Relaxed surfaces of RuLiSrSiNa (P4/nmm)

Miller indices refer to the conventional cell with roughly a = 4.3 Å, c = 14.1 Å. A slab's termination, or an adsorbate's site, needn't be the most stable one. Unless it was free, the lattice is the bulk crystal's, which may come from another functional.

A (001) slab (2 Li, 2 Na, 2 Ru, 2 Si and 2 Sr atoms), relaxed in r2SCAN with the first 3 atoms held:
10
Lattice="4.267 0 0 0 4.267 0 0 0 27.6149" pbc="T T F"
Si 1.067 1.067 11.155
Sr 3.2 3.2 12.501
Na 1.067 1.067 14.938
Sr 1.067 1.067 7.727
Si 3.2 3.2 9.039
Ru 3.2 1.067 10.099
Ru 1.067 3.2 10.099
Li 3.2 1.067 17.431
Li 1.067 3.2 17.431
Na 3.2 3.2 20.005

A (113) slab (10 Li, 10 Na, 10 Ru, 10 Si and 10 Sr atoms), relaxed in r2SCAN with the first 16 atoms held:
50
Lattice="6.0344 0 0 3.0172 17.2223 0 0 0 28.2831" pbc="T T F"
Si 3.017 9.189 12.304
Na 3.017 15.788 12.834
Li 1.509 1.475 12.858
Li 4.526 1.475 12.858
Na 6.034 4.385 12.882
Si 6.034 10.983 13.412
Ru 4.526 9.293 14.142
Ru 7.543 9.293 14.142
Sr 3.017 12.129 14.12
Sr 3.017 6.458 14.163
Si 6.034 7.603 14.871
Na 3.017 2.799 15.449
Na 6.034 14.202 15.401
Li 4.526 17.112 15.425
Li 7.543 17.112 15.425
Si 3.017 9.398 15.979
Na 3.002 3.071 8.117
Si 6.035 14.272 8.514
Sr 3.017 15.266 8.665
Sr 3.017 10.086 8.791
Ru 4.539 12.649 9.216
Ru 7.53 12.649 9.216
Li 6.017 4.651 9.611
Si 6.034 10.975 9.797
Na 3.007 6.327 10.022
Na 3.017 0.065 10.101
Li 6.033 1.791 10.228
Si 3.017 12.717 10.986
Li 3.021 3.491 11.21
Sr 6.033 8.122 11.56
Ru 4.509 10.916 11.606
Ru 7.559 10.916 11.606
Sr 6.034 13.793 11.645
Sr 6.034 4.793 16.638
Ru 1.525 7.671 16.678
Ru 4.51 7.671 16.678
Sr 6.036 10.465 16.723
Li 3.014 15.095 17.073
Si 3.017 5.87 17.297
Li 6.036 16.796 18.055
Na 6.035 1.299 18.183
Na 3.028 12.26 18.261
Si 6.034 7.612 18.486
Li 6.052 13.935 18.672
Ru 1.495 5.938 19.067
Ru 4.539 5.938 19.067
Sr 3.017 8.501 19.492
Sr 3.017 3.321 19.618
Si 6.034 4.315 19.769
Na 3.032 15.516 20.167

A (103) slab (8 Li, 8 Na, 8 Ru, 8 Si and 8 Sr atoms), relaxed in r2SCAN with the first 10 atoms held:
40
Lattice="4.267 0 0 0 19.456 0 0 0 28.0344" pbc="T T F"
Ru 1.067 6.121 13.214
Sr 1.067 9.332 13.187
Na 3.2 12.571 13.183
Li 3.2 15.849 13.214
Si 3.2 6.915 13.908
Si 1.067 3.923 14.127
Sr 3.2 1.506 14.848
Ru 3.2 4.717 14.821
Li 1.067 14.445 14.821
Na 1.067 17.723 14.851
Si 1.067 9.448 7.768
Na 1.067 3.025 8.387
Sr 3.2 7.065 8.4
Ru 3.2 10.187 8.436
Na 3.2 15.63 8.721
Li 1.067 18.368 9.177
Sr 1.067 12.113 9.761
Ru 1.067 8.922 10.041
Si 3.2 9.744 10.733
Si 1.067 6.743 10.943
Li 1.067 15.712 11.194
Li 3.2 18.13 11.472
Na 1.067 1.089 11.598
Sr 3.2 4.32 11.611
Ru 3.2 7.523 11.61
Ru 1.067 3.315 16.424
Sr 1.067 6.518 16.423
Na 3.2 9.749 16.436
Li 1.067 12.164 16.562
Li 3.2 14.582 16.84
Si 3.2 4.095 17.092
Si 1.067 1.094 17.301
Ru 3.2 1.916 17.993
Sr 3.2 18.181 18.273
Li 3.2 11.926 18.857
Na 1.067 14.664 19.313
Ru 1.067 0.651 19.598
Sr 1.067 3.773 19.634
Na 3.2 7.813 19.647
Si 3.2 1.39 20.266

A (102) slab (6 Li, 6 Na, 6 Ru, 6 Si and 6 Sr atoms), relaxed in r2SCAN with the first 10 atoms held:
30
Lattice="4.267 0 0 0 16.9559 0 0 0 25.6794" pbc="T T F"
Si 1.067 9.065 11.387
Li 3.2 1.498 11.918
Ru 3.2 9.976 11.918
Na 3.2 15.23 12.509
Sr 3.2 6.828 12.553
Sr 1.067 12.051 13.126
Na 1.067 3.649 13.17
Li 1.067 0.425 13.761
Ru 1.067 8.902 13.761
Si 3.2 9.814 14.292
Na 3.2 0.69 7.694
Si 1.067 11.248 7.799
Ru 3.2 12.08 8.339
Sr 3.2 9.036 8.82
Sr 1.067 14.2 9.272
Na 1.067 5.724 9.385
Li 3.2 3.391 9.91
Li 1.067 0.897 10.144
Ru 1.067 11.086 10.132
Si 3.2 12.018 10.674
Si 1.067 6.861 15.005
Li 3.2 1.026 15.535
Ru 3.2 7.793 15.548
Li 1.067 15.488 15.769
Na 3.2 13.155 16.294
Sr 3.2 4.679 16.407
Sr 1.067 9.842 16.859
Ru 1.067 6.799 17.341
Si 3.2 7.631 17.881
Na 1.067 1.233 17.985

A (203) slab (12 Li, 12 Na, 12 Ru, 12 Si and 12 Sr atoms), relaxed in r2SCAN with the first 24 atoms held:
60
Lattice="4.267 0 0 0 31.9775 0 0 0 27.1305" pbc="T T F"
Li 3.2 2.87 11.61
Sr 3.2 8.237 11.627
Sr 1.067 13.491 11.594
Li 1.067 18.859 11.61
Si 1.067 25.46 12.166
Na 1.067 5.15 12.606
Ru 1.067 10.437 12.588
Ru 3.2 26.426 12.588
Na 3.2 31.713 12.569
Si 3.2 11.404 13.01
Sr 1.067 28.626 13.549
Li 1.067 2.016 13.565
Li 3.2 18.005 13.565
Sr 3.2 23.372 13.582
Si 1.067 8.617 14.121
Ru 3.2 9.583 14.543
Na 3.2 14.87 14.524
Ru 1.067 25.572 14.543
Na 1.067 20.285 14.561
Si 3.2 26.538 14.965
Li 3.2 1.162 15.52
Sr 3.2 6.529 15.537
Sr 1.067 11.783 15.504
Li 1.067 17.151 15.52
Na 3.2 1.696 7.578
Sr 3.2 10.378 7.662
Si 1.067 27.225 8.349
Na 1.067 7.045 8.423
Ru 1.067 12.253 8.83
Ru 3.2 28.108 8.792
Si 3.2 13.201 9.197
Li 3.2 4.698 9.468
Sr 1.067 30.322 9.464
Li 3.2 19.771 9.565
Sr 3.2 25.128 9.601
Na 3.2 16.328 9.718
Li 1.067 2.116 9.958
Si 1.067 10.363 10.207
Ru 3.2 11.304 10.655
Na 1.067 21.969 10.745
Ru 1.067 27.326 10.686
Si 3.2 28.309 11.118
Si 1.067 23.69 16.013
Ru 3.2 24.672 16.444
Na 3.2 30.029 16.386
Ru 1.067 8.717 16.476
Si 3.2 9.658 16.923
Li 3.2 17.905 17.172
Na 1.067 3.693 17.413
Sr 1.067 26.87 17.53
Li 1.067 0.25 17.565
Li 1.067 15.322 17.662
Sr 3.2 21.676 17.666
Si 1.067 6.82 17.933
Ru 3.2 7.768 18.301
Ru 1.067 23.89 18.339
Na 3.2 12.975 18.708
Si 3.2 24.774 18.782
Sr 1.067 9.642 19.468
Na 1.067 18.325 19.552
